Relaxed structures: Fm-3m LaSe(100) on P-421m BaSe3(100)

5 cells of LaSe(100) on 3 of BaSe3(100), with [011] along [001]; the film is strained by +1.9% and −1.7% in the plane and +0.2% along its normal. The learned potential PET-MAD placed the film on the substrate, for up to three pairs of terminations. DFT then relaxed up to 6 Å on each side of the interface, with the rest of the substrate held and the rest of the film rigid, and the same atoms of each slab alone.

The strained slab of Fm-3m LaSe(100) alone (20 La and 20 Se atoms), relaxed in r2SCAN+rVV10:
40
Lattice="4.2286 0 0 0 21.9226 0 0 0 22.4" pbc="T T F"
Se 1.895 1.211 6.497
Se 1.895 5.596 6.497
Se 1.895 9.98 6.497
Se 1.895 14.365 6.497
Se 1.895 18.749 6.497
La 4.01 3.404 6.812
La 4.01 7.788 6.812
La 4.01 12.173 6.812
La 4.01 16.557 6.812
La 4.01 20.942 6.812
La 1.895 1.209 9.643
La 1.895 5.594 9.643
La 1.895 9.978 9.643
La 1.895 14.363 9.643
La 1.895 18.747 9.643
Se 4.009 3.402 9.72
Se 4.009 7.786 9.72
Se 4.009 12.171 9.72
Se 4.009 16.555 9.72
Se 4.009 20.94 9.72
Se 1.896 1.208 12.688
La 4.01 3.4 12.725
Se 1.896 5.592 12.688
La 4.01 7.785 12.725
Se 1.896 9.977 12.688
La 4.01 12.169 12.725
Se 1.896 14.361 12.688
La 4.01 16.554 12.725
Se 1.896 18.746 12.688
La 4.01 20.938 12.725
La 1.895 1.21 15.587
La 1.895 5.594 15.587
La 1.895 9.979 15.587
La 1.895 14.364 15.587
La 1.895 18.748 15.587
Se 4.011 3.401 15.879
Se 4.011 7.786 15.879
Se 4.011 12.17 15.879
Se 4.011 16.555 15.879
Se 4.011 20.939 15.879
